Relaxed structures: P4/mmm FePd(100) on I-42d CuGaS2(110)

4 cells of FePd(100) on 1 of CuGaS2(110), with [02-1] along [1-11]; the film is strained by +0.8% and −3.1% in the plane and +1.3% along its normal. The learned potential PET-MAD placed the film on the substrate, for up to three pairs of terminations. DFT then relaxed up to 6 Å on each side of the interface, with the rest of the substrate held and the rest of the film rigid, and the same atoms of each slab alone.

The interface (12 Cu, 20 Fe, 12 Ga, 20 Pd and 24 S atoms), relaxed in r2SCAN+rVV10:
88
Lattice="6.4373 0 0 -2.0646 6.0972 0 0 0 50.4" pbc="T T F"
S 3.248 2.337 7.689
S -1.048 5.406 8.013
Ga 2.928 0.373 8.534
Cu 5.068 3.237 8.542
Cu 2.353 2.87 9.71
S 0.088 2.283 9.921
S 2.195 5.25 9.888
Ga 4.312 6.092 9.886
S 3.263 2.287 11.755
Ga -1.013 3.061 11.765
S -1.018 5.346 11.772
Cu 1.143 6.093 11.75
Cu 0 0 13.641
S 0.029 2.285 13.643
Ga 2.186 3.049 13.641
S 2.218 5.337 13.639
Ga 3.219 0 15.517
S 3.25 2.288 15.518
Cu -1.032 3.049 15.517
S -1.003 5.334 15.515
Ga 0 0 17.392
S 0.031 2.288 17.391
Cu 2.186 3.049 17.392
S 2.216 5.334 17.394
Cu 3.219 0 19.268
S 3.248 2.285 19.267
Ga -1.032 3.049 19.268
S -1.001 5.337 19.27
Cu 0 0 21.144
S 0.029 2.285 21.146
Ga 2.186 3.049 21.144
S 2.218 5.337 21.142
Ga 3.219 0 23.02
S 3.25 2.288 23.021
Cu -1.032 3.049 23.02
S -1.003 5.334 23.018
S 0.042 2.277 24.854
Cu 2.189 3.041 24.911
S 2.231 5.317 24.878
Ga -2.055 6.092 24.916
Ga 5.332 3.033 26.663
Cu 1.16 6.094 26.733
S 3.206 2.265 26.795
S -0.996 5.321 26.806
S -0.117 2.227 28.539
S 2.228 5.249 28.544
Cu -1.865 5.94 28.899
Ga 2.781 2.781 29.049
Fe 3.049 0.117 30.3
Fe 5.274 3.256 30.34
Fe 0.898 1.749 30.485
Fe 3.06 4.835 30.569
Pd 3.097 2.444 31.603
Pd -1.157 5.528 31.57
Pd 5.213 0.963 31.719
Pd 0.946 3.987 31.714
Fe 3.068 0.18 33.021
Fe 0.938 1.707 33.048
Fe 5.24 3.238 33.038
Fe 3.123 4.749 33.069
Pd 5.219 0.946 34.408
Pd 3.093 2.464 34.361
Pd 0.967 3.992 34.407
Pd -1.153 5.52 34.352
Fe 3.063 0.182 35.712
Fe 0.938 1.707 35.712
Fe 5.249 3.231 35.712
Fe 3.124 4.755 35.712
Pd 5.219 0.944 37.079
Pd 3.093 2.469 37.079
Pd 0.968 3.993 37.079
Pd -1.158 5.517 37.079
Fe 3.063 0.182 38.446
Fe 0.938 1.707 38.446
Fe 5.249 3.231 38.446
Fe 3.124 4.755 38.446
Pd 5.219 0.944 39.813
Pd 3.093 2.469 39.813
Pd 0.968 3.993 39.813
Pd -1.158 5.517 39.813
Fe 3.063 0.182 41.181
Fe 0.938 1.707 41.181
Fe 5.249 3.231 41.181
Fe 3.124 4.755 41.181
Pd 5.219 0.944 42.548
Pd 3.093 2.469 42.548
Pd 0.968 3.993 42.548
Pd -1.158 5.517 42.548

The slab of I-42d CuGaS2(110) alone (12 Cu, 12 Ga and 24 S atoms), relaxed in r2SCAN+rVV10:
48
Lattice="6.4373 0 0 -2.0646 6.0972 0 0 0 34.56" pbc="T T F"
S 3.248 2.337 6.636
S -1.048 5.406 6.961
Ga 2.928 0.373 7.481
Cu 5.068 3.237 7.49
Cu 2.353 2.87 8.658
S 2.195 5.25 8.836
Ga 4.312 6.092 8.833
S 0.088 2.283 8.869
S 3.263 2.287 10.702
Ga -1.013 3.061 10.712
S -1.018 5.346 10.72
Cu 1.143 6.093 10.698
Cu 0 0 12.588
S 0.029 2.285 12.59
Ga 2.186 3.049 12.588
S 2.218 5.337 12.587
Ga 3.219 0 14.464
S 3.25 2.288 14.466
Cu -1.032 3.049 14.464
S -1.003 5.334 14.462
Ga 0 0 16.34
S 0.031 2.288 16.338
Cu 2.186 3.049 16.34
S 2.216 5.334 16.342
Cu 3.219 0 18.216
S 3.248 2.285 18.214
Ga -1.032 3.049 18.216
S -1.001 5.337 18.217
Cu 0 0 20.091
S 0.029 2.285 20.093
Ga 2.186 3.049 20.091
S 2.218 5.337 20.09
Ga 3.219 0 21.967
S 3.25 2.288 21.969
Cu -1.032 3.049 21.967
S -1.003 5.334 21.966
Ga 0.016 0.013 23.838
S 0.012 2.297 23.838
Cu 2.178 3.037 23.857
S 2.229 5.337 23.858
S 3.233 2.198 25.717
Ga 5.354 3.039 25.728
S -0.947 5.329 25.686
Cu 1.304 5.932 25.913
Cu 6.105 0.166 27.09
Ga 1.905 3.41 27.083
S -0.011 2.343 27.602
S 2.211 5.384 27.925

The strained slab of P4/mmm FePd(100) alone (20 Fe and 20 Pd atoms), relaxed in r2SCAN+rVV10:
40
Lattice="6.4373 0 0 -2.0646 6.0972 0 0 0 25.6" pbc="T T F"
Fe 2.995 0.168 6.922
Fe 0.869 1.692 6.922
Fe 5.181 3.216 6.922
Fe 3.056 4.741 6.922
Pd 5.151 0.93 8.01
Pd 3.025 2.454 8.01
Pd 0.9 3.978 8.01
Pd -1.226 5.503 8.01
Fe 2.995 0.168 9.404
Fe 0.87 1.692 9.404
Fe 5.182 3.216 9.404
Fe 3.056 4.74 9.404
Pd 5.151 0.93 10.77
Pd 3.026 2.454 10.77
Pd 0.9 3.978 10.77
Pd -1.225 5.503 10.77
Fe 2.996 0.167 12.116
Fe 0.871 1.692 12.116
Fe 5.182 3.216 12.116
Fe 3.057 4.74 12.116
Pd 5.152 0.929 13.484
Pd 3.026 2.454 13.484
Pd 0.901 3.978 13.484
Pd -1.224 5.502 13.484
Fe 2.996 0.167 14.851
Fe 0.871 1.692 14.851
Fe 5.182 3.216 14.851
Fe 3.057 4.74 14.851
Pd 5.152 0.929 16.218
Pd 3.026 2.454 16.218
Pd 0.901 3.978 16.218
Pd -1.224 5.502 16.218
Fe 2.996 0.167 17.585
Fe 0.871 1.692 17.585
Fe 5.182 3.216 17.585
Fe 3.057 4.74 17.585
Pd 5.152 0.929 18.952
Pd 3.026 2.454 18.952
Pd 0.901 3.978 18.952
Pd -1.224 5.502 18.952
